Relaxed structures from a DFT study of CH2C(C)C(CHC)CHCHCC adsorbed on Ru(10-11)

They can include metastable forms and reference structures, such as a clean host or a free molecule. Learned potentials proposed many of the starting structures, and made any amorphous part.

A slab (C10H5Ru96), relaxed in rev-vdW-DF2 with the first 48 atoms held:
111
Lattice="12.7002 0 0 -2.2867 12.4927 0 0 0 25" pbc="T T F"
Ru -0.196 1.928 6
Ru 6.154 1.928 6
Ru 1.54 4.01 6
Ru 7.89 4.01 6
Ru 3.275 6.092 6
Ru 9.625 6.092 6
Ru -1.339 8.174 6
Ru 5.011 8.174 6
Ru 0.396 10.256 6
Ru 6.746 10.256 6
Ru 2.132 12.338 6
Ru 8.482 12.338 6
Ru 2.401 1.528 6.343
Ru 8.751 1.528 6.343
Ru 4.136 3.61 6.343
Ru 10.486 3.61 6.343
Ru -0.478 5.692 6.343
Ru 5.872 5.692 6.343
Ru 1.257 7.774 6.343
Ru 7.607 7.774 6.343
Ru 2.993 9.856 6.343
Ru 9.343 9.856 6.343
Ru -1.622 11.938 6.343
Ru 4.728 11.938 6.343
Ru 4.419 1.61 8.058
Ru 10.769 1.61 8.058
Ru -0.196 3.692 8.058
Ru 6.154 3.692 8.058
Ru 1.54 5.774 8.058
Ru 7.89 5.774 8.058
Ru 3.275 7.856 8.058
Ru 9.625 7.856 8.058
Ru -1.339 9.939 8.058
Ru 5.011 9.939 8.058
Ru 0.396 12.021 8.058
Ru 6.746 12.021 8.058
Ru 0.665 1.21 8.401
Ru 7.015 1.21 8.401
Ru 2.401 3.292 8.401
Ru 8.751 3.292 8.401
Ru 4.136 5.374 8.401
Ru 10.486 5.374 8.401
Ru -0.478 7.456 8.401
Ru 5.872 7.456 8.401
Ru 1.257 9.539 8.401
Ru 7.607 9.539 8.401
Ru 2.993 11.621 8.401
Ru 9.343 11.621 8.401
Ru 2.68 1.296 10.143
Ru 9.007 1.307 10.133
Ru 4.413 3.378 10.146
Ru 10.768 3.36 10.125
Ru 1.548 7.545 10.117
Ru 3.26 9.644 10.126
Ru -1.357 11.706 10.145
Ru 4.984 11.725 10.105
Ru -0.189 5.451 10.161
Ru 6.151 5.482 10.166
Ru 7.88 7.547 10.176
Ru 9.617 9.626 10.183
Ru 5.266 0.907 10.468
Ru 11.608 0.891 10.482
Ru 0.661 2.973 10.469
Ru 7.013 3.003 10.487
Ru 2.402 5.062 10.469
Ru 8.753 5.064 10.465
Ru 4.152 7.153 10.489
Ru 10.456 7.155 10.452
Ru -0.487 9.21 10.461
Ru 5.889 9.213 10.504
Ru 1.232 11.305 10.471
Ru 7.591 11.302 10.476
Ru 0.967 0.965 12.134
Ru 7.281 0.993 12.128
Ru 2.716 3.024 12.135
Ru 9.056 3.05 12.137
Ru 4.422 5.106 12.14
Ru 1.51 9.297 12.131
Ru 3.245 11.413 12.118
Ru 10.851 5.081 12.18
Ru -0.13 7.151 12.179
Ru 9.654 11.406 12.18
Ru 6.143 7.194 12.286
Ru 7.945 9.308 12.348
Ru 3.523 0.585 12.432
Ru 5.265 2.664 12.432
Ru 11.625 2.65 12.421
Ru 0.723 4.691 12.437
Ru 7.013 4.716 12.431
Ru 2.395 6.832 12.41
Ru 4.014 8.87 12.442
Ru -0.493 11.003 12.421
Ru 9.909 0.622 12.479
Ru 8.786 6.755 12.472
Ru 10.567 8.916 12.492
Ru 5.846 11.026 12.483
C 10.889 6.817 13.298
C 5.65 9.296 13.428
C 7.648 11.306 13.392
C 10.008 7.537 14.049
C 6.532 8.557 14.272
C 8.213 10.484 14.401
C 6.196 7.157 14.488
C 7.768 9.168 14.736
H 5.161 6.953 14.773
H 9.117 10.816 14.929
H 6.934 6.548 15.018
C 9.639 7.717 15.422
C 8.565 8.454 15.758
H 10.24 7.209 16.184
H 8.253 8.562 16.801

A slab (C10H5Ru96), relaxed in rev-vdW-DF2 with the first 48 atoms held:
111
Lattice="12.7002 0 0 -2.2867 12.4927 0 0 0 25" pbc="T T F"
Ru -0.196 1.928 6
Ru 6.154 1.928 6
Ru 1.54 4.01 6
Ru 7.89 4.01 6
Ru 3.275 6.092 6
Ru 9.625 6.092 6
Ru -1.339 8.174 6
Ru 5.011 8.174 6
Ru 0.396 10.256 6
Ru 6.746 10.256 6
Ru 2.132 12.338 6
Ru 8.482 12.338 6
Ru 2.401 1.528 6.343
Ru 8.751 1.528 6.343
Ru 4.136 3.61 6.343
Ru 10.486 3.61 6.343
Ru -0.478 5.692 6.343
Ru 5.872 5.692 6.343
Ru 1.257 7.774 6.343
Ru 7.607 7.774 6.343
Ru 2.993 9.856 6.343
Ru 9.343 9.856 6.343
Ru -1.622 11.938 6.343
Ru 4.728 11.938 6.343
Ru 4.419 1.61 8.058
Ru 10.769 1.61 8.058
Ru -0.196 3.692 8.058
Ru 6.154 3.692 8.058
Ru 1.54 5.774 8.058
Ru 7.89 5.774 8.058
Ru 3.275 7.856 8.058
Ru 9.625 7.856 8.058
Ru -1.339 9.939 8.058
Ru 5.011 9.939 8.058
Ru 0.396 12.021 8.058
Ru 6.746 12.021 8.058
Ru 0.665 1.21 8.401
Ru 7.015 1.21 8.401
Ru 2.401 3.292 8.401
Ru 8.751 3.292 8.401
Ru 4.136 5.374 8.401
Ru 10.486 5.374 8.401
Ru -0.478 7.456 8.401
Ru 5.872 7.456 8.401
Ru 1.257 9.539 8.401
Ru 7.607 9.539 8.401
Ru 2.993 11.621 8.401
Ru 9.343 11.621 8.401
Ru 2.67 1.278 10.105
Ru 9.028 1.296 10.148
Ru 4.417 3.362 10.133
Ru -0.207 5.464 10.148
Ru 6.166 5.461 10.134
Ru 7.891 7.553 10.118
Ru 3.269 9.63 10.137
Ru 9.604 9.636 10.126
Ru -1.364 11.719 10.125
Ru 4.999 11.711 10.148
Ru 10.76 3.391 10.151
Ru 1.531 7.546 10.166
Ru 5.262 0.894 10.472
Ru 11.622 0.914 10.479
Ru 0.676 3.003 10.496
Ru 7.003 2.984 10.463
Ru 2.379 5.087 10.494
Ru 8.744 5.071 10.475
Ru 10.494 7.143 10.487
Ru 4.123 7.153 10.468
Ru -0.484 9.222 10.474
Ru 5.854 9.206 10.493
Ru 1.244 11.297 10.481
Ru 7.59 11.306 10.476
Ru 0.946 0.985 12.138
Ru 7.324 0.952 12.131
Ru 9.053 3.036 12.134
Ru 7.882 9.303 12.142
Ru 3.288 11.384 12.14
Ru 9.61 11.394 12.131
Ru 2.742 3.006 12.185
Ru 10.773 5.126 12.152
Ru -0.177 7.228 12.213
Ru 6.178 7.182 12.215
Ru 1.534 9.288 12.21
Ru 4.446 5.116 12.258
Ru 3.52 0.578 12.409
Ru 9.881 0.585 12.431
Ru 5.33 2.627 12.433
Ru 11.596 2.653 12.425
Ru 7.049 4.702 12.43
Ru 8.731 6.835 12.412
Ru 10.405 8.896 12.445
Ru 4.177 8.955 12.448
Ru 5.861 11.004 12.425
Ru -0.493 11.064 12.443
Ru 0.66 4.671 12.536
Ru 2.439 6.839 12.585
C -0.443 9.196 13.266
C 2.835 4.595 13.374
C 4.55 6.836 13.382
C 0.464 8.41 13.929
C 2.088 5.25 14.407
C 3.717 7.229 14.462
C 0.8 4.661 14.724
C 2.489 6.582 14.842
H 0.81 3.594 14.962
H 3.925 8.17 14.997
H 0.097 5.26 15.307
C 0.704 8.179 15.331
C 1.623 7.311 15.789
H 0.069 8.734 16.03
H 1.749 7.131 16.86

A slab (C10H5Ru96), relaxed in rev-vdW-DF2 with the first 48 atoms held:
111
Lattice="12.7002 0 0 -2.2867 12.4927 0 0 0 25" pbc="T T F"
Ru -0.196 1.928 6
Ru 6.154 1.928 6
Ru 1.54 4.01 6
Ru 7.89 4.01 6
Ru 3.275 6.092 6
Ru 9.625 6.092 6
Ru -1.339 8.174 6
Ru 5.011 8.174 6
Ru 0.396 10.256 6
Ru 6.746 10.256 6
Ru 2.132 12.338 6
Ru 8.482 12.338 6
Ru 2.401 1.528 6.343
Ru 8.751 1.528 6.343
Ru 4.136 3.61 6.343
Ru 10.486 3.61 6.343
Ru -0.478 5.692 6.343
Ru 5.872 5.692 6.343
Ru 1.257 7.774 6.343
Ru 7.607 7.774 6.343
Ru 2.993 9.856 6.343
Ru 9.343 9.856 6.343
Ru -1.622 11.938 6.343
Ru 4.728 11.938 6.343
Ru 4.419 1.61 8.058
Ru 10.769 1.61 8.058
Ru -0.196 3.692 8.058
Ru 6.154 3.692 8.058
Ru 1.54 5.774 8.058
Ru 7.89 5.774 8.058
Ru 3.275 7.856 8.058
Ru 9.625 7.856 8.058
Ru -1.339 9.939 8.058
Ru 5.011 9.939 8.058
Ru 0.396 12.021 8.058
Ru 6.746 12.021 8.058
Ru 0.665 1.21 8.401
Ru 7.015 1.21 8.401
Ru 2.401 3.292 8.401
Ru 8.751 3.292 8.401
Ru 4.136 5.374 8.401
Ru 10.486 5.374 8.401
Ru -0.478 7.456 8.401
Ru 5.872 7.456 8.401
Ru 1.257 9.539 8.401
Ru 7.607 9.539 8.401
Ru 2.993 11.621 8.401
Ru 9.343 11.621 8.401
Ru 2.684 1.286 10.124
Ru 4.401 3.38 10.142
Ru -0.212 5.464 10.14
Ru 1.514 7.56 10.088
Ru 3.254 9.626 10.143
Ru 9.661 9.623 10.095
Ru 9.02 1.289 10.157
Ru 10.766 3.383 10.152
Ru 6.138 5.473 10.158
Ru 7.89 7.561 10.171
Ru -1.348 11.716 10.15
Ru 5.012 11.717 10.157
Ru 7.63 11.312 10.439
Ru 5.283 0.906 10.472
Ru 11.625 0.902 10.491
Ru 0.666 2.985 10.483
Ru 7.001 3.005 10.478
Ru 2.387 5.072 10.478
Ru 8.73 5.067 10.486
Ru 4.125 7.132 10.49
Ru 10.46 7.145 10.486
Ru -0.483 9.224 10.472
Ru 5.844 9.226 10.487
Ru 1.255 11.303 10.475
Ru 0.973 0.963 12.139
Ru 7.319 1.005 12.149
Ru 9.067 3.027 12.135
Ru 10.795 5.106 12.146
Ru -0.178 7.192 12.125
Ru 1.52 9.247 12.129
Ru 9.656 11.376 12.13
Ru 2.694 3.023 12.206
Ru 4.418 5.157 12.225
Ru 6.219 7.185 12.198
Ru 7.964 9.338 12.159
Ru 3.283 11.389 12.169
Ru 3.538 0.59 12.412
Ru 9.875 0.564 12.429
Ru 5.294 2.65 12.42
Ru 11.61 2.646 12.427
Ru 7.015 4.676 12.433
Ru 10.498 8.927 12.411
Ru -0.475 10.997 12.419
Ru 0.621 4.679 12.477
Ru 2.352 6.827 12.498
Ru 8.815 6.816 12.463
Ru 4.061 8.857 12.608
Ru 5.902 10.98 12.595
C 2.512 4.729 13.349
C 6.487 9.265 13.431
C 4.278 10.662 13.742
C 3.339 5.66 13.965
C 5.913 8.228 14.228
C 6.711 7.003 14.314
H 7.78 7.197 14.548
C 3.875 9.649 14.662
C 4.57 8.391 14.784
H 6.297 6.169 14.889
H 2.915 9.739 15.183
C 3.549 6.13 15.31
C 4.041 7.337 15.676
H 3.21 5.454 16.105
H 4.064 7.577 16.745

A slab (C10H5Ru96), relaxed in rev-vdW-DF2 with the first 48 atoms held:
111
Lattice="12.7002 0 0 -2.2867 12.4927 0 0 0 25" pbc="T T F"
Ru -0.196 1.928 6
Ru 6.154 1.928 6
Ru 1.54 4.01 6
Ru 7.89 4.01 6
Ru 3.275 6.092 6
Ru 9.625 6.092 6
Ru -1.339 8.174 6
Ru 5.011 8.174 6
Ru 0.396 10.256 6
Ru 6.746 10.256 6
Ru 2.132 12.338 6
Ru 8.482 12.338 6
Ru 2.401 1.528 6.343
Ru 8.751 1.528 6.343
Ru 4.136 3.61 6.343
Ru 10.486 3.61 6.343
Ru -0.478 5.692 6.343
Ru 5.872 5.692 6.343
Ru 1.257 7.774 6.343
Ru 7.607 7.774 6.343
Ru 2.993 9.856 6.343
Ru 9.343 9.856 6.343
Ru -1.622 11.938 6.343
Ru 4.728 11.938 6.343
Ru 4.419 1.61 8.058
Ru 10.769 1.61 8.058
Ru -0.196 3.692 8.058
Ru 6.154 3.692 8.058
Ru 1.54 5.774 8.058
Ru 7.89 5.774 8.058
Ru 3.275 7.856 8.058
Ru 9.625 7.856 8.058
Ru -1.339 9.939 8.058
Ru 5.011 9.939 8.058
Ru 0.396 12.021 8.058
Ru 6.746 12.021 8.058
Ru 0.665 1.21 8.401
Ru 7.015 1.21 8.401
Ru 2.401 3.292 8.401
Ru 8.751 3.292 8.401
Ru 4.136 5.374 8.401
Ru 10.486 5.374 8.401
Ru -0.478 7.456 8.401
Ru 5.872 7.456 8.401
Ru 1.257 9.539 8.401
Ru 7.607 9.539 8.401
Ru 2.993 11.621 8.401
Ru 9.343 11.621 8.401
Ru 9.012 1.292 10.131
Ru -0.172 5.465 10.115
Ru 1.538 7.563 10.145
Ru 3.253 9.649 10.107
Ru 9.645 9.633 10.142
Ru 4.982 11.703 10.127
Ru 2.667 1.294 10.155
Ru 4.401 3.386 10.151
Ru 10.778 3.374 10.157
Ru 6.141 5.456 10.155
Ru 7.9 7.537 10.161
Ru -1.348 11.717 10.159
Ru -0.471 9.24 10.447
Ru 5.263 0.902 10.486
Ru 11.613 0.915 10.493
Ru 0.646 2.984 10.494
Ru 6.998 2.976 10.484
Ru 2.401 5.074 10.481
Ru 8.72 5.059 10.466
Ru 10.481 7.149 10.477
Ru 4.132 7.156 10.492
Ru 5.86 9.197 10.466
Ru 1.245 11.309 10.479
Ru 7.591 11.315 10.459
Ru 7.288 0.938 12.137
Ru 0.958 0.971 12.146
Ru 2.694 3.024 12.144
Ru 4.405 5.096 12.135
Ru 10.922 5.186 12.142
Ru -0.177 7.246 12.12
Ru 1.561 9.309 12.135
Ru 3.294 11.341 12.135
Ru 9.648 11.413 12.139
Ru 8.982 2.935 12.157
Ru 6.194 7.191 12.202
Ru 7.915 9.306 12.172
Ru 9.858 0.52 12.41
Ru 3.531 0.566 12.433
Ru 5.239 2.634 12.428
Ru 0.732 4.779 12.424
Ru 2.384 6.833 12.416
Ru -0.495 10.99 12.433
Ru 11.602 2.674 12.522
Ru 4.114 8.854 12.531
Ru 10.494 8.948 12.527
Ru 5.884 11.015 12.464
Ru 6.967 4.665 12.577
Ru 8.881 6.707 12.594
C 6.182 9.172 13.313
C 9.968 4.065 13.443
C 8.9 8.516 13.698
C 8.832 4.875 13.771
C 5.864 8.093 14.23
C 6.909 7.082 14.394
C 8.339 7.507 14.519
C 4.438 8.057 14.553
C 7.718 4.698 14.665
C 6.662 5.662 14.684
H 4.021 7.11 14.917
H 4.069 8.929 15.111
H 7.626 3.775 15.244
H 5.73 5.385 15.184
H 8.889 7.083 15.367
